Relaxed point defects in K2SnO2 (P212121)

Each is one defect in a periodic cell, named by the atoms that it adds and removes. Nearby atoms may have rearranged, and its site needn't be the most stable one. Unless it was free, the lattice is the bulk crystal's, which may come from another functional.

O in place of one K atom (K31O33Sn16, charge -3), loosely relaxed in r2SCAN:
80
Lattice="0 10.8011 -7.2263 0 -10.8011 -7.2263 -11.1467 0 -7.2263" pbc="T T T"
O -9.692 2.067 -19.334
O -10.424 -2.225 -18.675
Sn -9.644 -3.387 -17.152
K -9.709 2.803 -16.856
O -4.061 -1.977 -15.653
O -9.662 -2.106 -15.628
K -6.963 -1.711 -15.521
Sn -6.54 2.072 -15.389
K -6.984 -5.317 -15.271
O -3.363 2.189 -14.983
O -11.065 1.912 -14.513
O -8.317 1.908 -14.444
O -5.903 3.494 -14
O -7.005 -7.591 -13.788
K -9.72 -0.234 -13.685
Sn -9.662 -7.438 -13.634
K -4.046 -0.161 -13.647
K -9.665 -3.664 -13.486
K -4.144 -3.684 -13.517
Sn -9.727 3.074 -13.518
K -9.68 7.049 -13.512
K -9.664 10.646 -13.503
Sn -3.925 3.397 -13.4
O -6.838 7.294 -13.364
O -6.882 -3.42 -13.349
O -4.101 1.93 -12.033
Sn -6.869 -2.058 -11.883
Sn -1.282 -2.086 -11.938
K -6.932 1.786 -11.909
O -9.739 1.947 -11.878
Sn -6.85 8.719 -11.941
K -7.089 -5.722 -11.755
K -1.214 1.704 -11.765
K -7.037 -9.177 -11.698
K -1.099 5.129 -11.728
K -6.845 5.184 -11.731
O -4.849 -2.171 -11.359
O -4.834 8.621 -11.381
O -10.446 -2.181 -11.319
O -7.643 -3.295 -10.394
O -2.053 -3.279 -10.413
O -7.609 7.527 -10.431
O -2.073 7.478 -10.403
K -4.129 -7.161 -9.951
K -4.279 0.232 -9.968
Sn -9.654 -3.415 -9.85
Sn -4.063 -3.375 -9.86
K -9.66 0.191 -9.916
K -9.719 3.688 -9.928
K -4.193 3.681 -9.932
Sn -4.091 7.419 -9.859
O -1.38 -7.356 -9.761
O -6.955 3.426 -9.722
O -1.361 3.399 -9.679
O -6.945 -7.416 -9.63
O -9.647 -2.06 -8.367
O -4.062 -1.986 -8.418
Sn -1.34 -8.754 -8.298
K -6.904 -1.784 -8.255
K -1.249 -1.656 -8.317
K -1.276 9.006 -8.268
K -6.952 -5.236 -8.185
Sn -6.994 2.012 -8.228
Sn -1.76 2.077 -8.186
K -1.347 5.529 -8.169
K -1.253 -5.244 -8.117
O -9.274 2.055 -7.931
O -4.724 2.162 -7.879
O -0.691 -7.566 -6.763
O -2.33 3.458 -6.755
K -4.231 -0.105 -6.485
K -4.043 -3.661 -6.295
Sn -4.45 3.37 -6.252
O -1.306 7.31 -6.153
O -1.267 -3.421 -6.128
K -1.394 1.789 -4.759
O -4.255 1.936 -4.805
Sn -1.306 -2.064 -4.654
K -1.501 5.154 -4.593
K -4.018 0.154 -2.844

O in place of one K atom (K31O33Sn16, charge -2, atomic moments summing to 0.7 μB), loosely relaxed in r2SCAN:
80
Lattice="0 10.8011 -7.2263 0 -10.8011 -7.2263 -11.1467 0 -7.2263" pbc="T T T"
O -9.803 1.961 -19.301
O -10.446 -2.117 -18.583
K -9.66 0.201 -17.237
Sn -9.689 -3.355 -17.092
K -9.607 3.64 -17.124
O -9.763 5.919 -15.93
O -9.656 -1.967 -15.642
O -4.069 -1.958 -15.642
K -6.895 -1.798 -15.503
Sn -6.958 1.93 -15.305
K -6.984 -5.333 -15.109
O -3.489 2.162 -14.984
O -8.996 2.122 -14.884
O -6.216 3.301 -13.914
K -9.697 -0.204 -13.587
K -4.167 -0.207 -13.62
K -9.674 7.121 -13.597
K -9.733 10.586 -13.618
Sn -9.788 -7.471 -13.537
K -4.156 -3.71 -13.495
K -9.62 -3.631 -13.407
O -6.854 -3.326 -13.376
Sn -9.793 3.336 -13.403
Sn -4.197 3.364 -13.435
O -6.854 7.389 -13.354
O -9.82 1.92 -11.97
O -4.199 1.944 -12.011
K -6.983 -8.809 -11.939
Sn -6.825 -2.041 -11.851
Sn -1.32 -2.047 -11.882
K -1.391 1.774 -11.876
Sn -6.911 8.761 -11.9
K -6.983 1.739 -11.845
K -6.961 5.228 -11.781
K -1.234 5.253 -11.658
O -4.789 -2.163 -11.354
O -10.537 -1.913 -11.423
O -4.908 8.678 -11.334
O -2.045 -3.273 -10.367
O -7.688 7.536 -10.424
O -2.124 7.539 -10.441
O -7.588 -3.191 -10.321
K -4.23 -10.593 -10.006
K -4.299 -7.111 -9.958
K -9.736 0.232 -9.971
K -4.092 0.151 -10.013
Sn -9.627 -3.272 -9.915
K -9.784 3.643 -9.889
Sn -4.117 7.445 -9.854
O -1.474 -7.364 -9.753
Sn -4.071 -3.37 -9.831
O -7.041 3.459 -9.764
K -4.181 3.623 -9.847
O -1.453 3.389 -9.742
O -6.901 -7.66 -9.635
O -9.67 -1.882 -8.451
K -7.102 -5.274 -8.367
O -4.061 -1.963 -8.393
Sn -6.989 1.989 -8.401
Sn -1.487 -8.769 -8.321
Sn -1.347 1.998 -8.307
K -1.301 8.966 -8.287
K -6.895 -1.756 -8.226
K -1.299 -1.777 -8.235
K -1.375 -5.236 -8.124
K -1.163 5.532 -8.133
O -3.359 1.994 -7.764
O -8.982 2.078 -7.776
O -6.098 3.12 -6.946
O -0.663 -7.585 -6.833
O -0.651 3.188 -6.758
K -4.203 -0.213 -6.377
K -4.137 -3.665 -6.269
Sn -4.131 3.284 -6.318
O -1.287 -3.477 -6.132
O -1.339 7.367 -6.097
O -4.186 1.948 -4.822
Sn -1.378 -2.037 -4.727
K -1.407 1.707 -4.633
K -1.372 5.209 -4.536

O in place of one Sn atom (K32O33Sn15, charge +2), loosely relaxed in r2SCAN:
80
Lattice="0 10.8011 -7.2263 0 -10.8011 -7.2263 -11.1467 0 -7.2263" pbc="T T T"
O -9.852 1.777 -18.811
O -10.504 -2.322 -18.437
K -9.574 -0.087 -17.249
K -9.749 3.677 -17.063
Sn -9.659 -3.462 -16.951
O -4.175 -2.122 -15.634
O -9.689 -2.045 -15.52
Sn -7.006 2.133 -15.471
K -6.833 -4.944 -15.443
K -6.92 -1.711 -15.391
O -3.533 1.669 -15.252
O -8.962 2.234 -14.816
O -5.986 3.512 -14.045
K -9.805 -10.513 -13.759
Sn -4.183 2.771 -13.704
K -4.173 -3.811 -13.457
K -9.724 -3.697 -13.454
K -4.112 -0.582 -13.513
K -9.718 -0.181 -13.548
K -9.722 7.31 -13.47
O -6.936 -3.433 -13.287
Sn -9.653 3.452 -13.287
O -6.929 7.44 -13.313
O -9.986 -7.775 -12.413
K -7.272 -8.856 -11.976
O -4.224 1.788 -12.037
O -9.786 2.014 -11.899
Sn -6.915 -2.054 -11.835
Sn -1.332 -2.047 -11.771
K -6.999 1.778 -11.794
K -1.247 1.925 -11.797
Sn -6.899 8.774 -11.823
K -7.224 -5.583 -11.735
K -6.954 5.333 -11.748
O -10.448 -2.157 -11.392
O -4.885 -2.192 -11.361
O -4.859 8.58 -11.392
O -2.141 -3.3 -10.325
O -7.703 -3.218 -10.319
O -2.042 7.531 -10.346
O -7.665 7.555 -10.309
K -9.541 0.036 -10.087
K -4.055 3.663 -10.091
K -4.258 -7.202 -9.992
K -4.063 0.044 -10.014
Sn -4.074 7.363 -9.911
Sn -4.17 -3.408 -9.845
Sn -9.74 -3.343 -9.841
O -6.858 3.58 -9.753
O -7.015 -7.335 -9.699
O -1.447 -7.307 -9.584
O -1.442 3.449 -9.559
K -9.691 3.451 -9.621
O -9.838 -1.96 -8.4
O -4.138 -2.042 -8.379
K -6.995 -5.061 -8.183
K -1.506 -4.986 -8.202
K -1.355 -1.735 -8.2
K -7.035 -1.61 -8.175
O -7.897 0.984 -8.169
Sn -6.618 2.423 -8.207
K -1.408 9.115 -8.189
K -1.331 5.763 -8.123
Sn -1.506 -8.457 -7.982
O -4.686 1.858 -8.028
Sn -1.296 2.236 -8.037
O -0.5 3.499 -6.673
O -2.464 -7.015 -6.599
O -6.269 3.631 -6.618
Sn -4.191 3.196 -6.424
K -4.161 -3.757 -6.288
K -4.242 -0.369 -6.322
O -1.347 -3.416 -6.086
O -1.42 7.438 -6.055
O -4.22 1.938 -4.905
Sn -1.327 -2.04 -4.629
K -1.118 -5.578 -4.521
K -1.373 1.827 -4.497
K -1.212 5.298 -4.45
K -4.29 0.066 -2.855

O in place of one Sn atom (K32O33Sn15, charge +4), loosely relaxed in r2SCAN:
80
Lattice="0 10.8011 -7.2263 0 -10.8011 -7.2263 -11.1467 0 -7.2263" pbc="T T T"
O -10.465 -2.21 -18.497
K -9.717 0.043 -17.282
K -9.846 3.649 -17.179
Sn -9.68 -3.359 -16.971
O -4.149 -2.07 -15.608
O -9.702 -1.91 -15.583
Sn -7.1 2.084 -15.501
K -6.839 -4.952 -15.397
K -6.92 -1.682 -15.407
O -3.379 1.62 -15.079
O -9.076 2.186 -14.925
O -6.043 3.473 -14.112
O -10.698 -8.139 -13.933
Sn -4.275 2.745 -13.646
K -4.145 -3.754 -13.466
K -9.697 -3.568 -13.456
K -4.152 -0.605 -13.471
K -9.807 -0.151 -13.547
K -9.727 7.257 -13.483
Sn -9.91 3.384 -13.416
O -6.925 -3.383 -13.3
O -6.932 7.356 -13.261
O -10.334 -8.482 -12.583
K -6.971 -9.007 -11.992
O -4.305 1.78 -11.978
O -9.777 2.08 -11.899
Sn -1.304 -2.073 -11.81
Sn -6.91 -2.039 -11.823
K -7.058 1.817 -11.812
Sn -6.918 8.726 -11.804
K -6.951 -5.488 -11.67
K -1.56 1.662 -11.661
K -7.093 5.275 -11.698
K -1.222 5.299 -11.693
O -4.893 8.639 -11.352
O -4.888 -2.224 -11.322
O -10.46 -2.089 -11.341
O -2.095 -3.261 -10.32
O -7.721 -3.241 -10.345
O -7.678 7.531 -10.282
O -2.077 7.529 -10.347
K -4.01 3.83 -10.191
K -9.343 0.034 -10.094
K -4.357 0.034 -9.918
Sn -4.1 7.411 -9.876
O -7.14 -7.429 -9.778
K -4.27 -7.227 -9.822
Sn -4.116 -3.413 -9.827
Sn -9.745 -3.322 -9.84
O -6.734 3.487 -9.676
O -1.436 3.361 -9.623
K -9.607 3.492 -9.543
O -1.209 -7.35 -9.371
O -9.765 -1.932 -8.394
O -4.117 -2.069 -8.347
K -7.07 -5.12 -8.166
K -1.441 -4.897 -8.156
K -6.914 -1.815 -8.171
K -1.394 -1.699 -8.168
Sn -1.61 2.036 -8.171
K -1.378 9.042 -8.194
Sn -6.232 2.457 -8.109
K -1.343 5.61 -8.048
O -7.141 0.77 -7.876
O -4.155 2.293 -7.896
Sn -1.491 -8.258 -7.685
O -0.814 3.132 -6.651
K -9.453 0.044 -6.626
O -2.596 -6.932 -6.472
O -6.183 3.665 -6.514
K -4.281 -0.271 -6.328
K -4.141 -3.73 -6.224
O -1.305 -3.391 -6.061
Sn -4.089 3.485 -6.081
O -1.369 7.378 -6.047
O -4.188 1.994 -4.779
Sn -1.341 -2.019 -4.604
K -1.255 5.268 -4.384
K -1.357 1.746 -4.35
K -4.186 0.062 -2.799

O in place of one Sn atom (K32O33Sn15, charge -2), relaxed in r2SCAN:
80
Lattice="0 10.8011 -7.2263 0 -10.8011 -7.2263 -11.1467 0 -7.2263" pbc="T T T"
O -9.784 1.748 -18.72
O -10.529 -2.296 -18.383
K -9.654 -0.009 -17.062
Sn -9.652 -3.495 -16.958
K -9.765 3.668 -17.039
O -4.103 -1.953 -15.595
O -9.65 -2.129 -15.481
Sn -7.039 2.046 -15.491
K -6.906 -1.806 -15.42
O -3.809 2.089 -15.177
O -9.066 2.127 -14.903
O -6.336 3.217 -13.972
K -9.983 -10.3 -13.729
K -9.749 -0.177 -13.582
K -4.211 -0.108 -13.638
Sn -4.165 3.418 -13.538
K -9.728 -3.794 -13.445
K -4.114 -3.63 -13.427
Sn -9.739 3.362 -13.386
K -9.697 7.304 -13.433
O -6.908 -3.514 -13.292
O -6.921 7.476 -13.332
O -9.801 -7.816 -12.355
K -7.258 -8.857 -12.073
O -4.105 2.007 -12.085
O -9.813 1.95 -11.96
Sn -6.935 -2.07 -11.888
Sn -1.337 -2.064 -11.805
K -6.929 1.766 -11.848
K -1.221 1.937 -11.84
K -1.227 5.138 -11.792
K -6.913 5.215 -11.809
Sn -6.923 8.794 -11.824
K -7.142 -5.662 -11.73
O -10.452 -2.222 -11.4
O -4.924 -2.095 -11.345
O -4.901 8.647 -11.307
O -2.195 -3.312 -10.377
O -7.679 7.509 -10.354
O -2.077 7.547 -10.362
O -7.688 -3.231 -10.345
K -9.752 0.059 -10.081
K -3.936 0.19 -10.093
K -4.344 -10.565 -10.015
K -4.307 -7.079 -9.959
K -4.077 3.656 -9.956
Sn -9.715 -3.411 -9.857
Sn -4.213 -3.318 -9.817
O -6.907 3.534 -9.807
Sn -4.091 7.456 -9.816
O -7.021 -7.334 -9.694
O -1.52 -7.346 -9.696
K -9.655 3.339 -9.582
O -1.393 3.492 -9.64
Sn -6.576 2.001 -8.509
O -9.819 -2.038 -8.414
O -4.086 -1.915 -8.396
K -1.556 -5.16 -8.169
K -1.33 -1.784 -8.247
K -7.121 -1.525 -8.202
O -8.44 1.356 -8.245
Sn -1.334 2.098 -8.203
K -6.819 5.561 -8.176
K -1.368 9.095 -8.187
Sn -1.727 -8.626 -8.148
K -6.934 -5.219 -8.055
K -1.364 5.614 -8.083
O -3.317 2.202 -7.652
O -6.143 3.309 -6.878
O -0.611 3.339 -6.696
O -1.83 -7.288 -6.637
K -4.206 -0.094 -6.444
K -4.163 -3.596 -6.249
Sn -4.192 3.403 -6.21
O -1.328 -3.437 -6.111
O -1.327 7.392 -6.066
O -4.261 1.989 -4.789
Sn -1.325 -2.06 -4.656
K -1.443 1.799 -4.577
K -1.253 5.209 -4.471

O in place of one Sn atom (K32O33Sn15, charge +3, atomic moments summing to 0.8 μB), loosely relaxed in r2SCAN:
80
Lattice="0 10.8011 -7.2263 0 -10.8011 -7.2263 -11.1467 0 -7.2263" pbc="T T T"
O -9.839 1.939 -19.028
O -10.442 -2.163 -18.529
K -9.623 0.049 -17.165
Sn -9.683 -3.374 -17.028
K -9.748 3.782 -16.882
O -4.187 -2.151 -15.646
O -9.711 -1.977 -15.576
K -6.847 -4.938 -15.454
Sn -6.99 2.108 -15.472
K -6.923 -1.702 -15.402
O -3.484 1.658 -15.246
O -8.969 2.177 -14.847
O -5.965 3.504 -14.079
Sn -4.168 2.768 -13.72
K -4.181 -3.812 -13.478
K -9.728 -3.635 -13.494
K -4.123 -0.593 -13.532
K -9.711 -0.22 -13.487
K -9.737 7.18 -13.472
O -6.952 -3.404 -13.294
Sn -9.621 3.414 -13.294
O -6.959 7.449 -13.315
O -10.02 -7.655 -12.367
O -4.207 1.796 -12.047
K -7.055 -8.948 -11.944
O -9.786 1.991 -11.903
Sn -6.906 -2.039 -11.828
Sn -1.317 -2.001 -11.796
K -6.986 1.772 -11.817
K -1.389 1.873 -11.791
Sn -6.903 8.774 -11.82
K -7.11 -5.544 -11.722
K -6.947 5.327 -11.741
K -1.249 5.287 -11.717
O -4.867 -2.202 -11.389
O -10.436 -2.134 -11.385
O -4.859 8.571 -11.41
O -7.681 -3.212 -10.31
O -2.088 -3.239 -10.324
O -2.04 7.546 -10.337
O -7.662 7.558 -10.311
K -4.249 -7.218 -9.976
K -4.106 0.013 -10.023
K -9.55 0.056 -10.02
K -4.096 3.618 -10.042
Sn -4.131 -3.417 -9.887
Sn -9.723 -3.349 -9.865
Sn -4.08 7.347 -9.932
O -7.066 -7.371 -9.715
K -9.701 3.485 -9.68
O -6.904 3.536 -9.737
O -1.446 -7.304 -9.583
O -1.384 3.405 -9.576
O -4.159 -2.083 -8.396
O -9.832 -2.013 -8.384
K -6.949 -5.034 -8.191
K -1.488 -4.951 -8.213
K -1.387 -1.701 -8.179
K -6.997 -1.602 -8.186
Sn -6.685 2.407 -8.166
K -1.426 9.119 -8.203
K -1.361 5.797 -8.131
Sn -1.484 -8.428 -7.971
O -8 1.032 -7.997
O -4.767 1.773 -8.028
Sn -1.342 2.261 -7.986
O -0.465 3.54 -6.69
O -2.461 -6.991 -6.585
O -6.263 3.632 -6.603
Sn -4.197 3.125 -6.475
K -9.705 -0.206 -6.435
K -4.164 -3.778 -6.301
K -4.218 -0.428 -6.321
O -1.347 -3.387 -6.08
O -1.405 7.457 -6.055
O -4.233 1.925 -4.913
Sn -1.326 -2.017 -4.616
K -1.37 1.825 -4.504
K -1.251 5.305 -4.451
K -4.256 0.041 -2.848

O in place of one Sn atom (K32O33Sn15, charge +1, atomic moments summing to 0.5 μB), loosely relaxed in r2SCAN:
80
Lattice="0 10.8011 -7.2263 0 -10.8011 -7.2263 -11.1467 0 -7.2263" pbc="T T T"
O -9.817 1.771 -18.824
O -10.497 -2.308 -18.439
K -9.655 -0.049 -17.199
Sn -9.644 -3.454 -16.962
K -9.812 3.592 -16.988
O -4.17 -2.112 -15.635
O -9.67 -2.058 -15.513
Sn -6.93 2.144 -15.461
K -6.818 -4.959 -15.431
K -6.925 -1.697 -15.403
O -3.515 1.675 -15.259
O -8.836 2.231 -14.742
O -5.924 3.562 -14.05
K -9.826 -10.486 -13.763
Sn -4.138 2.782 -13.704
K -9.767 -0.125 -13.597
K -9.717 -3.704 -13.452
K -4.111 -0.571 -13.515
K -9.717 7.295 -13.463
K -4.17 -3.822 -13.447
O -6.935 -3.415 -13.287
Sn -9.641 3.451 -13.274
O -6.926 7.459 -13.321
O -9.964 -7.771 -12.41
K -7.235 -8.847 -11.954
O -4.216 1.794 -12.04
O -9.787 2 -11.89
Sn -1.324 -2.055 -11.783
Sn -6.912 -2.04 -11.83
K -7.011 1.787 -11.807
K -6.944 5.337 -11.751
Sn -6.896 8.795 -11.828
K -7.222 -5.598 -11.742
K -1.221 1.923 -11.75
O -10.452 -2.194 -11.384
O -4.881 -2.181 -11.353
O -4.858 8.591 -11.389
O -2.139 -3.299 -10.331
O -7.695 -3.21 -10.316
O -2.052 7.52 -10.35
O -7.652 7.561 -10.321
K -9.594 0.019 -10.112
K -4.242 -7.193 -10.038
K -4.021 0.065 -10.003
K -4.076 3.643 -10.021
Sn -4.082 7.362 -9.909
Sn -9.728 -3.37 -9.832
Sn -4.168 -3.404 -9.838
O -6.902 3.591 -9.765
O -7 -7.311 -9.681
O -1.437 -7.307 -9.59
K -9.699 3.438 -9.634
O -1.486 3.432 -9.564
O -9.832 -1.98 -8.397
O -4.126 -2.034 -8.378
K -6.998 -5.047 -8.189
K -1.499 -4.989 -8.204
K -1.341 -1.709 -8.208
K -7.038 -1.571 -8.181
O -7.993 1.011 -8.229
Sn -6.688 2.445 -8.19
K -1.398 9.083 -8.194
O -4.8 1.808 -8.054
K -1.363 5.675 -8.1
Sn -1.494 -8.461 -7.986
Sn -1.403 2.177 -8.007
O -0.442 3.478 -6.692
O -2.414 -7.018 -6.596
O -6.343 3.635 -6.618
Sn -4.177 3.178 -6.463
K -4.193 -0.307 -6.357
K -4.162 -3.729 -6.284
O -1.343 -3.427 -6.09
O -1.407 7.423 -6.06
O -4.233 1.937 -4.903
Sn -1.326 -2.053 -4.63
K -1.385 1.843 -4.561
K -1.114 -5.598 -4.483
K -1.231 5.273 -4.477
K -4.272 0.08 -2.871

O in place of one Sn atom (K32O33Sn15, charge -1, atomic moments summing to 0.6 μB), loosely relaxed in r2SCAN:
80
Lattice="0 10.8011 -7.2263 0 -10.8011 -7.2263 -11.1467 0 -7.2263" pbc="T T T"
O -9.81 1.771 -18.743
O -10.53 -2.275 -18.396
K -9.651 -0.008 -17.1
Sn -9.657 -3.474 -16.965
K -9.771 3.655 -17.019
O -4.113 -1.993 -15.607
O -9.657 -2.1 -15.494
Sn -7.002 2.076 -15.502
K -6.913 -1.804 -15.418
O -3.75 1.955 -15.193
O -8.97 2.174 -14.833
O -6.185 3.335 -14.018
K -9.949 -10.389 -13.716
K -4.182 -0.278 -13.581
K -9.752 -0.16 -13.586
Sn -4.147 3.205 -13.585
K -9.721 -3.759 -13.454
K -4.126 -3.683 -13.432
K -9.705 7.306 -13.429
O -6.912 -3.508 -13.293
Sn -9.738 3.4 -13.346
O -6.916 7.472 -13.34
O -9.874 -7.789 -12.358
K -7.285 -8.841 -12.121
O -4.13 1.932 -12.069
Sn -6.936 -2.075 -11.878
K -6.973 1.789 -11.88
O -9.833 1.966 -11.946
K -7.159 -5.666 -11.757
Sn -1.345 -2.06 -11.8
K -1.218 1.954 -11.828
K -6.94 5.261 -11.785
Sn -6.919 8.801 -11.839
K -1.165 5.188 -11.735
O -10.458 -2.219 -11.4
O -4.918 -2.124 -11.344
O -4.898 8.633 -11.328
O -2.181 -3.313 -10.362
O -7.683 7.533 -10.362
O -2.074 7.54 -10.366
O -7.688 -3.243 -10.338
K -9.723 0.057 -10.085
K -3.953 0.157 -10.054
K -4.347 -10.61 -10.042
K -4.295 -7.109 -9.964
Sn -9.721 -3.398 -9.853
K -4.088 3.632 -9.915
Sn -4.198 -3.33 -9.812
O -6.899 3.523 -9.833
Sn -4.09 7.432 -9.843
O -7.02 -7.326 -9.701
O -1.513 -7.34 -9.652
K -9.632 3.355 -9.574
O -1.409 3.495 -9.643
Sn -6.581 1.995 -8.517
O -9.821 -2.027 -8.408
O -4.096 -1.933 -8.384
K -1.504 -5.086 -8.199
K -1.336 -1.749 -8.241
K -7.114 -1.522 -8.204
O -8.45 1.378 -8.224
Sn -1.325 2.105 -8.204
K -6.833 5.559 -8.186
K -1.372 9.077 -8.189
Sn -1.671 -8.582 -8.1
K -6.996 -5.141 -8.123
K -1.374 5.616 -8.071
O -3.301 2.187 -7.638
O -6.133 3.315 -6.897
O -0.585 3.352 -6.706
O -2.055 -7.178 -6.607
K -4.219 -0.1 -6.433
K -4.165 -3.603 -6.261
Sn -4.188 3.397 -6.209
O -1.342 -3.429 -6.111
O -1.34 7.395 -6.059
O -4.273 1.988 -4.782
Sn -1.331 -2.052 -4.653
K -1.448 1.814 -4.592
K -1.255 5.223 -4.466

O in place of one Sn atom (K32O33Sn15, charge -3, atomic moments summing to 0.4 μB), relaxed in r2SCAN:
80
Lattice="0 10.8011 -7.2263 0 -10.8011 -7.2263 -11.1467 0 -7.2263" pbc="T T T"
O -9.808 1.643 -18.693
O -10.534 -2.232 -18.419
K -9.77 3.642 -17.088
Sn -9.661 -3.554 -17.036
K -9.64 -0.057 -17.03
O -4.113 -1.949 -15.598
O -9.679 -2.173 -15.544
Sn -7.059 2.038 -15.51
K -6.891 -5.272 -15.352
K -6.928 -1.838 -15.427
O -3.828 2.077 -15.174
O -9.083 2.111 -14.923
O -6.364 3.202 -13.986
K -9.974 -10.348 -13.726
K -9.751 -0.18 -13.59
K -4.22 -0.116 -13.629
K -9.724 -3.714 -13.453
Sn -4.182 3.415 -13.532
K -4.108 -3.626 -13.43
Sn -9.738 3.38 -13.414
K -9.701 7.301 -13.422
O -6.859 -3.468 -13.278
O -6.914 7.472 -13.342
O -9.852 -7.938 -12.358
K -7.297 -8.849 -12.091
O -4.125 2.001 -12.081
O -9.797 1.969 -11.977
Sn -6.915 -2.041 -11.87
K -7.177 -5.628 -11.753
Sn -1.337 -2.049 -11.821
K -6.941 1.779 -11.845
K -1.226 1.926 -11.837
K -6.953 5.228 -11.786
Sn -6.908 8.799 -11.839
O -10.47 -2.172 -11.38
O -4.902 -2.075 -11.336
O -4.882 8.653 -11.322
O -2.184 -3.298 -10.375
O -7.656 7.537 -10.366
O -7.665 -3.204 -10.326
O -2.075 7.549 -10.339
K -9.755 0.083 -10.076
K -3.926 0.195 -10.084
K -4.347 -10.566 -10.011
K -4.313 -7.074 -9.954
K -4.077 3.664 -9.956
Sn -9.704 -3.399 -9.864
Sn -4.196 -3.312 -9.816
O -6.873 3.52 -9.808
Sn -4.095 7.458 -9.818
O -7.03 -7.34 -9.717
O -1.537 -7.348 -9.683
O -1.393 3.497 -9.643
K -9.631 3.386 -9.524
Sn -6.558 1.985 -8.511
O -9.822 -2.028 -8.413
O -4.09 -1.911 -8.392
K -1.314 -1.794 -8.262
K -7.117 -1.526 -8.194
O -8.42 1.334 -8.24
Sn -1.325 2.097 -8.21
K -1.365 9.094 -8.183
Sn -1.742 -8.616 -8.13
K -6.946 -5.229 -8.055
K -1.412 -5.169 -8.137
K -1.33 5.614 -8.081
O -3.309 2.184 -7.659
O -6.116 3.279 -6.875
O -0.621 3.33 -6.693
O -1.896 -7.285 -6.616
K -4.204 -0.104 -6.432
K -4.163 -3.612 -6.263
Sn -4.171 3.389 -6.211
O -1.385 -3.38 -6.096
O -1.339 7.393 -6.075
O -4.232 1.983 -4.781
K -1.186 -5.64 -4.587
Sn -1.344 -2.029 -4.624
K -1.419 1.822 -4.562
K -1.234 5.23 -4.447

K in place of one O atom (K33O31Sn16, charge +1), loosely relaxed in r2SCAN:
80
Lattice="0 10.8011 -7.2263 0 -10.8011 -7.2263 -11.1467 0 -7.2263" pbc="T T T"
K -11.069 -0.128 -20.884
O -9.694 1.679 -19.513
O -10.556 -2.089 -18.503
K -9.691 0.17 -17.257
K -9.762 3.615 -17.208
Sn -9.717 -3.325 -17.033
O -4.12 -1.976 -15.608
O -9.666 -1.938 -15.592
Sn -7.011 2.094 -15.489
K -6.936 -1.716 -15.425
K -6.996 -5.097 -15.328
O -3.467 2.143 -14.981
O -9.032 2.202 -14.992
O -6.236 3.306 -13.99
K -9.774 -0.091 -13.678
Sn -9.708 -7.525 -13.562
K -4.268 -0.149 -13.616
Sn -9.784 3.422 -13.49
Sn -4.219 3.378 -13.474
K -9.703 -3.58 -13.389
K -4.176 -3.613 -13.449
K -9.722 7.267 -13.406
O -6.915 -3.355 -13.29
O -6.912 7.524 -13.31
O -9.796 2.033 -12.041
O -4.229 1.999 -12.014
K -6.878 -8.872 -11.792
Sn -6.935 -1.991 -11.832
K -6.992 1.838 -11.824
K -1.498 1.895 -11.797
K -6.938 5.29 -11.773
K -6.946 -5.482 -11.695
Sn -1.466 -2.088 -11.715
K -1.32 5.238 -11.746
Sn -6.824 8.759 -11.724
O -4.819 8.588 -11.308
O -4.937 -2.153 -11.25
O -10.534 -2.137 -11.209
O -7.763 -3.221 -10.359
O -2.137 7.446 -10.382
O -2.141 -3.427 -10.314
O -7.685 7.507 -10.325
K -9.708 0.188 -10.15
K -4.183 -10.634 -10.012
K -4.152 0.193 -9.981
K -9.83 3.763 -9.976
K -4.224 -7.116 -9.885
O -1.478 -7.279 -9.765
Sn -4.149 -3.395 -9.775
O -7.08 3.609 -9.762
K -4.241 3.643 -9.835
Sn -4.134 7.383 -9.788
O -7.032 -7.304 -9.701
Sn -9.715 -3.228 -9.66
O -1.403 3.464 -9.716
Sn -1.483 -8.701 -8.376
O -4.04 -1.965 -8.371
K -6.736 -1.849 -8.357
O -9.645 -1.717 -8.279
Sn -1.389 2.073 -8.264
Sn -7.166 2.297 -8.263
K -1.463 8.946 -8.347
K -1.326 -1.766 -8.213
K -7.046 -5.209 -8.055
K -1.368 -5.202 -8.087
K -1.393 5.588 -8.097
O -3.4 2.142 -7.728
O -0.624 -7.634 -6.812
O -0.653 3.311 -6.771
O -6.175 3.394 -6.796
K -8.37 -0.113 -6.564
K -4.075 -0.162 -6.379
Sn -4.159 3.389 -6.251
K -4.105 -3.641 -6.239
O -1.3 -3.402 -6.076
O -1.363 7.489 -6.078
O -4.221 1.997 -4.801
K -1.414 1.791 -4.653
Sn -1.378 -2.053 -4.6
K -1.383 5.223 -4.582
